Relaxed structures: amorphous SiO2/HfO2 with an oxide layer of 75% Ga and 25% Ac

Each slab has the added oxide between SiO2 below and HfO2 above. Learned potentials melted, quenched and relaxed it. DFT then relaxed only its middle, for up to 12 steps.

A slab (Ac2Ga6Hf24O108Si24), relaxed in r2SCAN:
164
Lattice="10.5 0 0 0 10.5 0 0 0 29" pbc="T T F"
O 2.996 5.014 5.205
O 5.246 6.572 5.546
O 5.366 3.873 5.606
Si 4.455 5.193 5.908
O 7.318 8.254 6.141
O 0.257 4.085 6.17
O 7.016 1.911 6.345
Si 1.819 4.564 6.273
O 10.146 8.079 6.495
Si 5.887 7.631 6.631
O 3.101 0.407 6.727
O 2.465 3.141 6.794
Si 5.922 2.995 6.866
O 1.563 6.036 6.936
O 4.772 8.794 6.884
Si 8.675 8.676 6.979
O 8.685 10.321 7.027
O 2.119 8.527 7.313
Si 8.118 1.306 7.379
Si 0.922 7.451 7.375
Si 3.167 1.871 7.474
O 9.255 2.443 7.49
Si 3.418 9.474 7.46
O 4.739 2.2 7.623
Si 10.026 3.853 7.623
O 4.248 5.209 7.566
O 6.521 4.073 7.957
O 9.201 5.213 8.024
O 6.17 6.789 8.004
O 8.483 7.932 8.404
Si 5.619 5.339 8.477
O 7.323 1.287 8.794
O 0.644 3.569 8.777
O 2.486 1.594 8.93
Si 9.276 6.598 8.923
O 0.328 7.123 8.869
O 3.622 9.763 9.062
Si 1.777 2.873 9.672
O 2.891 4.017 9.913
O 5.186 5.247 10.026
Si 7.529 1.417 10.388
O 8.75 6.251 10.39
O 2.09 8.392 10.549
Si 3.492 9.195 10.561
O 9.097 1.521 10.851
O 6.748 2.685 10.931
Si 3.99 4.607 10.941
O 1.008 2.469 11.011
Ga 1.802 6.765 11.028
O 6.914 0.074 11.103
O 4.687 8.194 11.073
O 0.542 5.715 11.497
Si 10.024 2.575 11.655
O 9.254 3.987 11.693
Si 9.446 5.615 11.745
O 3.428 10.373 11.672
O 3.217 5.82 11.778
O 4.386 3.575 12.069
Ga 5.989 2.919 12.527
Si 5.059 7.818 12.619
Si 6.88 10.378 12.7
O 5.9 6.444 12.798
O 8.976 6.409 13.025
Si 2.715 0.059 13.124
O 6.1 9.002 13.13
O 2.478 1.638 13.217
O 10.402 2.169 13.208
O 5.999 1.162 13.389
O 8.297 10.343 13.411
O 1.543 9.496 13.451
O 3.764 7.666 13.581
O 6.728 4.047 13.725
O 1.778 4.139 13.657
Ga 2.919 5.546 13.783
Si 1.372 2.635 13.862
Si 5.952 5.424 14.099
O 3.706 10.167 14.414
O 4.46 5.14 14.637
Ac 8.525 8.085 14.606
Ga 2.455 8.469 14.718
O 1.814 6.632 14.869
Ga 5.174 0.547 15.008
Ac 8.923 1.425 15.342
O 9.435 3.705 15.271
O 6.895 6.109 15.252
O 1.262 2.165 15.42
O 6.693 10.266 15.741
O 9.982 9.761 15.828
Hf 8.225 4.773 16.144
O 4.487 1.673 16.248
O 9.568 6.452 16.23
Ga 2.69 2.185 16.516
O 6.974 3.091 16.502
O 1.841 8.634 16.49
Hf 0.984 6.598 16.723
O 5.361 8.609 17.247
Si 6.592 9.64 17.259
O 3.415 3.552 17.516
Hf 0.496 9.887 17.485
O 7.926 8.742 17.567
O 2.027 0.886 17.669
O 0.958 4.816 17.696
Hf 5.491 2.851 17.752
O 9.537 0.899 17.933
O 2.865 6.607 18.015
O 8.581 4.574 18.164
O 6.553 0.43 18.271
O 5.571 4.822 18.322
O 0.131 7.919 18.368
Hf 4.846 7.172 18.532
Hf 2.834 4.598 19.203
Hf 10.357 4.455 19.319
O 6.778 6.867 19.273
Hf 8.586 7.889 19.26
Hf 8.204 1.128 19.373
O 6.773 2.763 19.367
O 3.922 8.61 19.546
Hf 2.222 1.31 19.622
O 1.356 3.068 19.614
Hf 7.197 4.767 19.585
O 1.443 9.824 19.594
Hf 2.034 7.842 19.651
O 3.873 2.483 19.877
O 9.296 2.743 20.042
O 1.297 5.871 19.977
O 9.118 6.016 20.047
O 8.916 9.698 20.001
O 4.062 5.98 20.097
O 2.704 0.878 21.636
O 7.955 0.878 21.625
O 2.705 4.357 21.634
O 7.956 4.356 21.627
O 2.718 7.867 21.631
O 7.969 7.867 21.622
O 5.233 0.869 21.831
O 10.485 0.869 21.832
O 5.234 4.362 21.831
O 10.486 4.362 21.832
O 5.244 7.866 21.819
O 10.496 7.865 21.822
Hf 4.117 2.616 22.122
Hf 9.369 2.615 22.115
Hf 4.129 6.115 22.113
Hf 9.382 6.113 22.109
Hf 4.129 9.616 22.115
Hf 9.382 9.616 22.107
Hf 1.459 0.867 23.223
Hf 6.712 0.868 23.214
Hf 1.461 4.362 23.222
Hf 6.712 4.362 23.215
Hf 1.467 7.864 23.216
Hf 6.719 7.865 23.207
O 0.311 2.615 23.645
O 2.755 2.618 23.604
O 5.564 2.617 23.644
O 8.006 2.617 23.595
O 0.322 6.118 23.64
O 2.763 6.114 23.586
O 5.574 6.12 23.635
O 8.014 6.114 23.577
O 0.321 9.612 23.638
O 2.763 9.618 23.587
O 5.575 9.613 23.637
O 8.014 9.618 23.576

A slab (Ac2Ga6Hf24O108Si24), relaxed in r2SCAN:
164
Lattice="10.5 0 0 0 10.5 0 0 0 29" pbc="T T F"
O 10.183 8.895 5.23
O 0.717 1.18 5.454
O 9.416 6.224 5.502
O 10.373 3.712 5.579
O 4.187 0.811 5.948
O 7.665 4.291 5.851
Si 0.645 10.102 5.926
O 5.076 3.48 5.993
Si 9.2 7.764 5.996
O 2.51 2.918 6.13
O 7.568 8.087 6.05
O 2.205 9.547 6.081
Si 9.216 4.729 6.155
Si 0.905 2.618 6.256
O 4.89 8.663 6.403
Si 3.995 2.358 6.522
Si 6.223 4.49 6.599
O 5.842 6.102 6.561
Si 3.746 9.859 6.622
Si 6.169 7.696 6.859
O 10.27 10.38 7.259
O 9.73 7.758 7.531
O 9.373 4.705 7.785
O 0.59 2.769 7.876
O 4.166 2.169 8.143
O 6.368 3.982 8.127
O 3.679 10.112 8.242
Si 9.988 9.17 8.273
O 6.127 0.39 8.424
O 6.428 7.874 8.483
Si 10.389 3.931 8.798
Si 4.596 0.791 8.905
O 0.977 9.071 8.893
O 8.571 9.499 8.95
O 4.445 5.332 9.201
O 2.832 7.378 9.281
O 0.867 5.031 9.434
Si 5.897 4.654 9.551
Si 7.273 10.294 9.558
O 9.625 3.077 9.95
Si 1.804 8.371 10.035
O 6.868 5.949 10.106
Si 6.304 7.552 10.064
Si 3.718 6.368 10.177
O 7.791 1.127 10.394
O 4.536 0.619 10.483
O 6.743 9.07 10.573
O 5.605 3.57 10.687
Si 1.041 5.793 10.843
O 4.87 7.317 10.833
O 0.761 7.396 10.84
Si 8.74 2.288 11.048
O 2.539 9.372 11.053
O 2.646 5.675 11.231
Si 3.629 10.428 11.628
O 7.94 3.545 11.795
O 0.046 5.13 11.922
O 2.89 1.236 12.229
O 9.666 1.575 12.184
Ga 8.662 5.252 12.336
Ga 6.074 3.415 12.441
O 8.468 7.076 12.366
O 4.477 9.725 12.822
O 9.207 9.6 12.915
O 5.8 5.004 13.342
Si 9.921 0.48 13.353
O 5.965 1.939 13.449
Si 9.101 8.067 13.474
O 1.001 0.177 13.593
Si 2.222 1.29 13.715
Ga 5.033 0.559 14.046
O 1.748 2.753 14.023
O 8.834 4.74 14.027
Ac 1.098 4.953 14.202
O 3.415 6.022 14.233
O 0.028 7.584 14.156
Si 4.981 5.699 14.547
O 3.3 0.638 14.749
O 9.438 1.06 14.822
O 8.255 8.2 14.878
O 5.435 7.275 14.981
Ac 3.107 8.357 15.037
Ga 6.667 8.462 15.633
O 5.55 10.008 15.553
O 10.258 3.469 15.708
Ga 8.529 4.33 15.716
O 5.154 4.87 15.935
Si 10.274 1.893 15.972
Ga 10.117 7.502 16.056
O 1.396 6.694 16.202
O 1.159 1.174 16.394
O 9.193 5.943 16.407
O 9.993 9.03 17.107
O 7.667 3.946 17.307
O 9.409 1.831 17.364
O 7.04 9.05 17.386
O 3.366 9.414 17.35
Hf 5.247 0.01 17.642
O 3.65 6.82 17.614
O 6.904 1.152 17.707
O 3.743 1.422 17.787
Hf 5.147 5.42 17.825
O 6.923 6.428 17.886
Hf 8.652 10.462 17.929
Hf 1.972 0.325 17.985
Hf 1.725 5.736 18
O 3.192 4.317 18.197
O 0.348 4.238 18.368
Hf 8.914 5.398 18.369
O 10.486 6.851 18.393
O 0.067 0.213 18.818
Hf 7.079 2.656 19.129
O 5.499 3.924 19.132
Hf 3.566 8.045 19.248
O 5.255 9.244 19.216
Hf 10.292 2.472 19.255
Hf 3.762 2.751 19.312
Hf 6.923 7.893 19.269
Hf 10.489 8.555 19.397
O 1.912 9.249 19.428
O 8.556 9.202 19.506
O 1.84 1.826 19.559
O 8.711 3.804 19.639
O 8.585 1.317 19.751
O 5.333 1.471 19.777
O 2.063 6.609 19.768
O 5.179 6.704 19.759
O 8.514 6.655 19.867
O 3.491 2.613 21.413
O 6.99 2.61 21.414
O 10.497 2.615 21.415
O 0.001 7.865 21.413
O 3.489 7.862 21.412
O 6.994 7.859 21.41
O 3.492 0.085 21.613
O 6.991 0.083 21.607
O 10.493 0.085 21.612
O 3.487 5.335 21.61
O 6.99 5.332 21.607
O 10.491 5.335 21.607
Hf 1.742 1.2 21.9
Hf 5.24 1.199 21.898
Hf 8.74 1.197 21.899
Hf 5.238 6.447 21.892
Hf 8.739 6.447 21.894
Hf 1.74 6.452 21.896
Hf 3.487 3.862 22.999
Hf 6.988 3.861 22.998
Hf 10.491 3.864 22.999
Hf 3.491 9.111 22.999
Hf 6.991 9.109 22.997
Hf 10.494 9.113 23.001
O 1.741 2.571 23.372
O 5.239 2.566 23.372
O 8.736 2.566 23.37
O 1.737 5.013 23.425
O 5.239 5.007 23.42
O 8.739 5.008 23.421
O 1.741 7.819 23.372
O 5.242 7.814 23.365
O 8.742 7.816 23.366
O 1.743 10.261 23.429
O 5.243 10.256 23.424
O 8.739 10.257 23.424

A slab (Ac2Ga6Hf24O108Si24), relaxed in r2SCAN:
164
Lattice="10.5 0 0 0 10.5 0 0 0 29" pbc="T T F"
O 1.71 0.561 5.293
O 2.025 3.406 5.421
O 8.828 3.955 5.732
O 2.77 6.049 5.683
O 9.518 6.581 5.673
O 4.935 7.755 5.796
O 2.35 8.626 5.801
O 10.242 9.147 5.767
Si 1.447 2 6.014
O 10.325 1.927 6.137
Si 1.227 9.735 6.137
O 7.623 1.511 6.242
Si 3.375 7.465 6.252
O 7.717 8.217 6.348
Si 2.111 4.739 6.397
Si 8.882 2.516 6.509
Si 9.522 5.212 6.516
Si 9.323 7.994 6.455
Si 6.15 8.318 6.768
O 0.576 4.932 6.896
O 5.924 9.937 6.86
Si 6.875 0.625 7.408
O 2.175 1.933 7.472
O 3.033 4.495 7.693
O 1.116 10.161 7.726
O 8.635 5.38 7.883
O 3.365 7.484 7.877
O 9.944 7.774 7.962
O 8.842 2.826 8.107
O 5.944 7.46 8.148
O 8.086 10.448 8.253
O 5.98 1.523 8.4
Si 1.67 0.915 8.624
Si 8.258 4.146 8.859
Si 4.543 7.228 8.966
O 6.67 3.954 9.082
Si 3.316 4.359 9.258
O 2.914 0.384 9.494
O 0.652 1.796 9.535
Si 5.746 2.691 9.458
O 4.206 3.059 9.455
O 4.232 5.692 9.646
Si 9.994 7.912 9.597
O 9.81 9.513 9.943
Si 8.351 10.216 9.864
O 0.965 7.43 10.101
O 2.029 4.015 10.204
O 8.988 4.385 10.301
O 8.757 7.205 10.427
O 4.572 7.968 10.352
O 7.237 9.255 10.536
O 8.353 1.06 10.792
Si 1.268 2.678 10.758
O 6.056 2.291 10.967
Si 2.909 0.19 11.104
Si 7.644 7.938 11.449
Si 1.727 7.802 11.53
O 2.057 9.399 11.477
O 2.045 1.538 11.639
Si 4.66 6.691 11.561
O 4.348 0.305 11.771
Si 7.327 1.807 11.817
O 0.162 3.141 11.845
O 6.297 7.072 11.786
Si 9.285 4.059 11.86
O 3.054 6.945 11.873
O 8.132 3.085 12.404
O 4.745 5.254 12.369
O 0.723 7.534 12.705
O 8.35 8.396 12.824
O 9.539 5.153 13.002
O 6.665 1.122 13.108
Hf 4.386 1.179 13.564
O 3.261 2.825 13.705
Ga 4.287 4.344 13.831
Ga 9.891 8.185 13.767
O 2.796 0.184 14.052
Ac 0.739 1.639 14.113
O 0.303 9.671 14.469
Si 9.852 5.29 14.638
O 5.702 3.42 14.741
O 3.131 7.71 14.696
Ga 2.054 9.145 14.777
Ga 6.888 1.822 14.88
O 8.76 1.841 15.049
O 0.602 4.224 15.018
O 9.999 6.838 14.996
O 5.465 0.631 15.208
O 8.618 4.739 15.535
O 3.67 4.966 15.572
Ga 3.013 6.719 16.163
Ga 8.663 3.149 16.332
O 2.616 9.622 16.522
O 1.505 1.992 16.558
Hf 1.895 3.991 16.676
O 6.846 2.543 16.796
Hf 5.388 4.048 16.754
Ac 5.276 9.479 16.887
O 1.535 5.987 17.046
O 6.417 5.607 17.089
O 3.999 7.365 17.559
Hf 2.161 0.427 17.842
O 3.603 3.759 17.813
O 4.018 1.105 17.989
O 9.016 2.96 18.086
O 7.11 0.162 18.262
O 10.408 7.884 18.324
O 7.214 7.813 18.449
O 0.825 4.021 18.452
O 0.206 0.449 18.584
Hf 0.362 6.051 18.788
Hf 7.228 2.052 18.893
O 5.941 3.735 18.89
Hf 6.96 5.927 18.956
Hf 0.041 2.33 19.349
O 2.259 9.375 19.335
Hf 4.022 2.525 19.406
O 5.049 9.203 19.414
Hf 3.662 7.824 19.462
O 8.943 5.853 19.672
Hf 0.197 9.191 19.676
Hf 7.087 9.262 19.728
O 2.071 1.802 19.774
O 1.908 6.57 19.925
O 5.563 1.437 20.028
O 5.323 6.47 19.971
O 8.822 1.601 20.06
O 8.92 9.456 20.343
O 0.175 2.644 21.575
O 3.681 2.64 21.581
O 7.182 2.648 21.586
O 0.18 7.89 21.571
O 3.69 7.889 21.576
O 7.197 7.896 21.58
O 0.183 0.117 21.765
O 3.689 0.113 21.768
O 7.187 0.117 21.775
O 0.185 5.362 21.772
O 3.687 5.362 21.777
O 7.186 5.368 21.783
Hf 1.934 1.229 22.054
Hf 5.437 1.232 22.066
Hf 8.934 1.236 22.06
Hf 1.936 6.475 22.058
Hf 5.437 6.48 22.065
Hf 8.939 6.483 22.062
Hf 0.182 3.892 23.164
Hf 3.682 3.891 23.168
Hf 7.184 3.897 23.172
Hf 0.187 9.144 23.155
Hf 3.688 9.143 23.159
Hf 7.192 9.145 23.165
O 1.927 2.595 23.529
O 5.429 2.598 23.542
O 8.935 2.602 23.538
O 1.936 7.847 23.524
O 5.442 7.848 23.535
O 8.946 7.852 23.537
O 1.934 5.038 23.592
O 5.431 5.041 23.597
O 8.936 5.046 23.593
O 1.937 10.289 23.579
O 5.437 10.289 23.589
O 8.939 10.295 23.586

A slab (Ac2Ga6Hf24O108Si24), relaxed in r2SCAN:
164
Lattice="10.5 0 0 0 10.5 0 0 0 29" pbc="T T F"
O 8.546 9.016 5.205
O 9.991 1.163 5.402
O 8.214 6.169 5.435
O 1.482 3.083 5.831
O 9.409 3.753 5.848
O 6.736 4.058 6.031
Si 7.879 7.685 5.969
Si 9.007 10.452 5.957
O 2.165 5.665 6.114
O 6.249 7.796 6.124
O 7.59 0.715 6.174
Si 10.462 2.546 6.191
Si 8.198 4.75 6.278
O 3.49 7.952 6.418
O 4.088 3.887 6.451
Si 2.477 4.132 6.599
O 5.176 10.099 6.64
Si 4.969 8.501 6.862
Si 2.273 7.023 7.012
Si 5.566 3.624 7.08
O 0.841 7.789 7.062
Si 6.334 0.602 7.192
O 9.816 9.944 7.282
O 5.664 2.043 7.392
O 8.616 7.689 7.407
O 10.492 2.224 7.774
Si 10.016 8.405 7.783
O 8.33 4.993 7.895
O 2.137 4.033 8.184
O 5.89 4.426 8.479
O 2.608 6.528 8.537
O 4.992 8.235 8.451
O 6.987 0.029 8.557
Si 7.31 4.896 9.159
Si 0.101 1.652 9.251
O 10.258 8.248 9.338
Si 2.532 5.123 9.363
O 9.311 0.745 9.517
O 1.5 0.91 9.593
Si 7.841 0.206 9.933
O 6.56 6.162 9.93
Si 4.524 8.787 9.921
O 2.983 9.336 9.861
O 3.987 5.003 10.066
O 10.487 2.918 10.209
O 8.035 4.168 10.382
O 1.479 4.966 10.613
Si 5.116 5.983 10.701
O 5.545 9.723 10.7
Si 2.006 10.325 10.71
Si 9.872 8.745 10.811
O 8.33 9.364 10.785
O 7.261 1.333 10.943
O 4.481 7.458 10.907
O 0.578 9.718 11.279
Si 0.657 3.782 11.369
O 9.911 7.458 11.755
O 2.769 0.319 12.036
Si 8.25 4.467 11.968
O 5.469 5.493 12.19
O 9.828 4.175 12.271
Si 7.328 1.724 12.505
O 1.359 2.825 12.46
O 7.974 5.951 12.51
O 7.374 3.332 12.732
Ac 6.032 8.905 12.924
Si 9.078 7.029 13.081
O 5.997 1.124 13.223
O 8.685 1.11 13.182
O 4.054 3.733 13.451
Hf 0.039 1.837 13.588
Si 4.81 5.139 13.643
O 8.342 8.334 13.665
Ga 2.531 10.373 13.799
O 3.89 6.447 13.974
O 3.794 9.042 14.029
Ga 4.72 2.185 14.051
O 9.997 6.266 14.121
O 0.749 0.14 14.201
O 3.297 1.24 14.835
O 5.894 5.064 14.816
Si 3.498 7.692 14.949
O 1.931 7.784 15.152
O 10.088 2.485 15.341
O 6.541 9.373 15.444
Ga 0.474 6.82 15.497
Ac 8.852 9.891 15.63
O 5.383 2.435 15.78
Ga 9.717 4.008 16.224
O 0.711 5.141 16.247
O 4.378 7.742 16.295
Hf 6.271 4.133 16.533
O 8.165 4.772 16.486
Ga 3.788 1.724 16.603
O 10.235 8.089 16.611
Hf 5.834 8.816 17.206
O 4.686 0.349 17.552
O 2.532 2.643 17.648
O 10.075 0.013 17.821
O 4.753 4.113 17.759
O 7.109 7.411 17.767
O 7.216 2.754 17.873
O 7.284 10.352 17.945
O 2.065 10.346 17.963
O 10.225 3.433 18.089
O 2.047 6.951 18.088
Hf 0.8 8.709 18.236
Hf 0.954 5.222 18.264
Hf 0.827 1.57 18.413
Ga 6.165 1.324 18.471
O 9.938 6.09 18.893
O 4.58 8.671 19.061
Hf 8.475 3.235 19.436
Hf 3.816 3.633 19.447
Hf 8.201 6.988 19.399
Hf 3.476 10.445 19.444
Hf 3.529 7.032 19.544
O 9.769 8.589 19.483
Hf 8.648 10.311 19.51
O 4.673 1.738 19.601
O 9.8 1.618 19.756
O 2.092 4.83 19.843
O 4.598 5.437 19.849
O 7.598 5.053 19.895
O 2.047 1.494 19.981
O 7.33 1.56 20.019
O 2.134 8.708 19.982
O 7.339 8.728 20.074
O 3.276 3.381 21.615
O 8.526 3.382 21.622
O 3.278 6.879 21.613
O 8.529 6.878 21.621
O 3.277 10.377 21.613
O 8.53 10.379 21.622
O 0.748 3.384 21.81
O 6.001 3.385 21.813
O 0.751 6.883 21.812
O 6.002 6.885 21.815
O 0.75 10.384 21.813
O 6.002 10.386 21.813
Hf 1.864 1.635 22.098
Hf 7.116 1.635 22.105
Hf 1.865 5.134 22.098
Hf 7.117 5.135 22.107
Hf 1.866 8.633 22.098
Hf 7.117 8.635 22.106
Hf 4.529 3.383 23.199
Hf 9.781 3.383 23.204
Hf 4.529 6.884 23.2
Hf 9.781 6.883 23.204
Hf 4.529 10.383 23.198
Hf 9.781 10.383 23.205
O 0.427 1.635 23.626
O 3.234 1.632 23.569
O 5.675 1.634 23.626
O 8.486 1.635 23.578
O 0.429 5.133 23.625
O 3.236 5.135 23.57
O 5.676 5.133 23.627
O 8.487 5.135 23.58
O 0.428 8.635 23.625
O 3.236 8.631 23.571
O 5.676 8.636 23.626
O 8.488 8.631 23.579

A slab (Ac2Ga6Hf24O108Si24), relaxed in r2SCAN:
164
Lattice="10.5 0 0 0 10.5 0 0 0 29" pbc="T T F"
O 1.194 2.421 5.172
O 9.444 0.815 5.531
O 3.773 2.955 5.597
O 1.853 4.984 5.554
O 1.628 7.661 5.649
O 5.391 8.342 5.806
O 7.312 9.922 5.83
O 5.031 0.62 5.946
Si 2.246 3.444 5.889
O 3.962 6.274 5.876
Si 0.433 1.247 5.993
O 1.341 10.381 5.95
O 9.752 8.802 6.12
Si 2.404 6.354 6.244
O 6.418 5.698 6.377
Si 0.856 8.887 6.388
Si 5.823 9.786 6.419
Si 8.786 10.09 6.383
Si 4.861 2.137 6.504
O 6.269 3.005 6.516
Si 5.295 6.881 6.519
Si 6.443 4.4 7.369
O 0.125 1.775 7.497
O 2.088 3.343 7.488
O 2.34 6.485 7.874
O 1.108 8.76 7.985
O 5.719 9.681 8.048
O 8.699 10.322 7.998
O 4.353 1.982 8.055
O 5.27 7.155 8.121
O 5.158 4.375 8.364
O 7.704 4.504 8.4
Si 0.986 2.712 8.477
Si 1.553 7.498 8.887
Si 5.941 8.342 8.977
O 0.121 3.906 9.124
Si 4.59 3.095 9.198
O 0.302 6.622 9.353
O 7.513 8.357 9.36
Si 8.248 9.838 9.47
O 1.433 1.763 9.664
O 3.26 3.723 9.849
O 7.138 0.395 9.972
Si 7.767 4.751 10.031
Si 0.111 5.196 10.085
O 2.383 7.753 10.262
O 4.978 8.645 10.266
O 5.436 2.374 10.4
O 9.461 9.769 10.525
O 9.112 5.455 10.597
O 6.485 5.564 10.597
O 3.048 0.18 10.666
O 7.929 3.299 10.741
Si 6.3 1.152 11.104
Si 1.923 1.272 11.09
O 1.299 4.881 11.172
Si 4.202 9.682 11.232
Si 2.7 4.062 11.316
O 5.275 0.167 11.883
O 0.71 0.661 11.943
Si 2.125 7.895 11.865
O 2.46 2.562 11.996
Si 10.194 9.88 11.973
O 3.814 4.946 12.081
O 0.72 8.62 12.109
Ga 5.666 5.27 12.175
O 7.296 1.505 12.32
Si 7.796 3.039 12.343
O 3.382 8.854 12.384
O 6.482 3.856 12.972
O 2.131 6.789 13.016
O 9.276 9.848 13.26
O 8.908 3.435 13.383
O 5.339 6.53 13.539
Ga 3.482 5.95 13.92
O 7.758 5.969 14.426
O 6.984 8.511 14.365
Ga 7.633 4.157 14.676
O 3.757 4.351 14.725
Si 6.54 6.994 14.666
Ac 2.043 8.81 15.033
O 0.642 0.781 15.115
Hf 8.713 9.188 15.095
Ac 2.692 2.25 15.276
O 10.386 7.969 15.414
O 3.268 6.755 15.621
O 8.487 3.068 15.947
O 6.181 4.008 15.967
O 5.909 6.811 16.183
Hf 10.022 1.774 16.388
O 0.834 3.313 16.412
O 8.55 0.168 16.485
Hf 4.462 5.158 16.523
O 3.031 10.475 16.47
O 8.253 7.917 16.6
O 3.324 3.591 17.226
Hf 9.968 6.923 17.169
O 8.528 5.481 17.48
Hf 7.495 3.619 17.613
O 1.095 5.819 17.769
O 0.842 1.093 17.902
Ga 1.639 4.008 17.977
Hf 7.093 7.021 17.977
O 0.92 8.588 17.95
O 6.55 1.737 18.077
O 6.065 5.139 18.132
Ga 7.618 0.145 18.181
O 6.5 9.091 18.175
Hf 2.389 10.258 18.312
O 9.119 2.529 18.364
O 3.687 5.897 18.483
Ga 2.247 7.026 18.714
O 3.43 8.509 18.807
O 9.023 7.538 18.952
O 4.006 0.406 19.299
O 9.096 10.449 19.347
Hf 10.43 1.72 19.613
O 1.114 3.336 19.642
Hf 5.306 1.924 19.725
Hf 5.181 9.074 19.691
Hf 4.969 5.059 19.814
Hf 10.311 8.813 19.757
O 3.983 3.394 19.863
O 6.075 7.147 19.939
O 6.55 3.616 20.142
O 6.401 0.15 20.246
O 1.255 7.322 20.226
O 1.175 10.494 20.15
O 0.014 1.863 21.814
O 5.264 1.862 21.816
O 0.013 5.365 21.813
O 5.263 5.364 21.815
O 0.013 8.865 21.813
O 5.263 8.862 21.813
O 2.542 1.856 22.01
O 7.791 1.857 22.011
O 2.541 5.354 22.01
O 7.792 5.355 22.012
O 2.541 8.856 22.01
O 7.791 8.856 22.009
Hf 1.428 0.106 22.299
Hf 6.678 0.105 22.298
Hf 1.429 3.606 22.298
Hf 6.679 3.607 22.299
Hf 1.429 7.106 22.296
Hf 6.679 7.106 22.298
Hf 4.014 1.855 23.4
Hf 9.265 1.856 23.4
Hf 4.014 5.355 23.399
Hf 9.265 5.356 23.398
Hf 4.014 8.854 23.398
Hf 9.264 8.856 23.399
O 0.06 0.111 23.772
O 2.869 0.105 23.824
O 5.31 0.107 23.77
O 8.119 0.106 23.823
O 0.06 3.611 23.768
O 2.868 3.604 23.825
O 5.309 3.61 23.771
O 8.119 3.606 23.827
O 0.06 7.111 23.769
O 2.869 7.104 23.822
O 5.309 7.11 23.771
O 8.12 7.106 23.824

A slab (Ac2Ga6Hf24O108Si24), relaxed in r2SCAN:
164
Lattice="10.5 0 0 0 10.5 0 0 0 29" pbc="T T F"
O 4.05 3.231 5.275
O 6.595 4.036 5.348
O 1.349 4.02 5.528
O 7.47 6.649 5.538
O 6.12 1.372 5.685
O 5.039 7.69 5.693
O 3.249 5.728 5.758
Si 5.555 2.891 5.86
O 9.084 4.483 5.947
O 6.96 9.418 5.895
Si 2.902 4.169 6.008
Si 7.578 5.099 6.112
Si 6.583 7.89 6.175
O 8.576 0.774 6.367
Si 0.034 3.964 6.512
Si 3.808 7.034 6.522
Si 7.029 0.372 6.621
O 2.605 8.134 6.632
O 0.008 2.388 6.9
O 0.534 10.145 6.864
Si 9.966 0.881 7.177
O 5.448 2.96 7.466
Si 1.488 8.949 7.518
O 2.979 3.756 7.599
O 6.995 5.216 7.648
O 0.316 5.029 7.704
O 6.71 7.757 7.799
O 4.504 6.445 7.896
O 0.514 7.755 8.074
O 6.599 0.377 8.245
Si 4.164 3.02 8.423
Si 6.077 6.374 8.366
O 2.411 9.719 8.603
O 9.461 0.794 8.706
Si 0.559 6.25 8.715
O 3.743 1.508 8.832
Si 3.302 0.167 9.616
O 9.698 6.288 9.626
Si 6.356 10.285 9.71
O 4.529 3.853 9.799
O 1.756 5.817 9.762
O 6.083 6.012 9.93
O 4.787 10.078 9.995
O 6.912 8.823 10.173
Si 8.969 0.962 10.255
O 7.348 0.832 10.486
O 7.042 3.603 10.51
Si 5.75 4.559 10.603
O 9.359 2.522 10.765
O 2.518 0.493 10.943
O 9.798 0.041 11.24
Si 9.522 6.398 11.22
Si 1.679 5.614 11.389
Si 8.297 3.523 11.528
O 8.876 5.02 11.749
O 8.689 7.678 11.664
Si 7.247 8.338 11.656
O 0.475 6.595 11.909
O 1.249 4.174 12.067
O 3.034 6.114 12.101
O 5.57 4.811 12.202
Ac 0.914 1.385 12.284
O 6.213 7.359 12.385
O 7.355 9.713 12.61
O 8.039 2.936 13.001
O 4.759 9.63 13.207
Si 5.96 6.01 13.26
Si 6.148 10.348 13.606
O 5.768 1.403 13.726
Si 3.116 6.458 13.705
Ga 0.812 4.465 13.944
O 2.767 8.022 13.867
O 7.18 5.647 14.225
O 4.649 6.265 14.174
Ga 8.72 9.498 14.198
Ga 6.795 2.865 14.34
Si 3.603 9.299 14.329
O 2.486 0.054 14.368
O 9.964 0.314 14.426
O 0.93 2.71 14.444
O 9.106 7.824 14.54
O 2.114 5.543 14.565
O 7.012 9.874 14.927
O 9.808 4.628 15.137
O 5.464 3.643 15.371
Ga 0.937 10.328 15.481
O 7.866 2.121 15.639
Hf 8.525 6.303 15.642
Ac 3.893 1.762 15.737
O 4.443 9.312 15.696
Hf 9.758 2.608 15.762
O 1.107 8.663 16.034
O 0.716 1.302 16.615
Hf 6.24 9.361 16.839
O 5.723 0.886 16.856
Ga 5.706 4.761 16.873
O 7.382 7.749 16.863
O 7.438 5.288 17.044
O 4.198 5.63 17.441
O 9.681 6.662 17.451
O 9.042 2.825 17.655
Hf 0.735 7.825 17.708
O 2.978 0.263 17.798
O 3.258 3.034 17.817
O 7.903 10.382 17.847
Hf 7.156 1.804 17.935
Ga 2.519 4.81 18.163
O 5.989 3.476 18.257
Hf 1.654 1.672 18.419
O 2.138 6.616 18.362
O 5.15 8.775 18.439
O 0.954 3.754 18.546
Hf 7.878 6.642 18.747
O 0.286 9.412 18.712
O 6.047 6.352 19.271
Hf 4.18 6.87 19.279
O 5.549 1.254 19.431
Hf 4.12 10.23 19.367
Hf 4.527 3.005 19.533
Hf 9.674 3.316 19.492
Hf 9.195 10.234 19.454
O 0.145 1.422 19.613
O 8.194 1.677 19.84
O 8.525 4.968 19.806
O 8.275 8.435 19.833
O 3.418 4.885 19.88
O 3.024 1.573 19.988
O 3.134 8.545 19.97
O 4.281 3.249 21.581
O 9.53 3.251 21.576
O 4.278 6.748 21.575
O 9.528 6.749 21.569
O 4.283 10.253 21.58
O 9.532 10.254 21.574
O 6.999 3.248 21.774
O 1.75 3.25 21.775
O 6.998 6.749 21.763
O 1.747 6.75 21.764
O 7 10.249 21.771
O 1.753 10.252 21.774
Hf 2.867 1.502 22.065
Hf 8.116 1.499 22.058
Hf 2.864 5.002 22.059
Hf 8.114 5 22.053
Hf 2.864 8.499 22.056
Hf 8.114 8.499 22.051
Hf 5.528 3.248 23.166
Hf 0.275 3.25 23.164
Hf 0.275 6.75 23.156
Hf 5.527 6.747 23.159
Hf 0.278 10.249 23.162
Hf 5.529 10.247 23.165
O 4.23 1.502 23.545
O 9.479 1.502 23.536
O 4.229 5.003 23.536
O 9.477 5.005 23.532
O 4.23 8.498 23.531
O 9.479 8.501 23.526
O 1.421 1.5 23.588
O 6.673 1.496 23.585
O 1.42 5.003 23.582
O 6.672 5 23.58
O 1.422 8.497 23.581
O 6.674 8.495 23.581
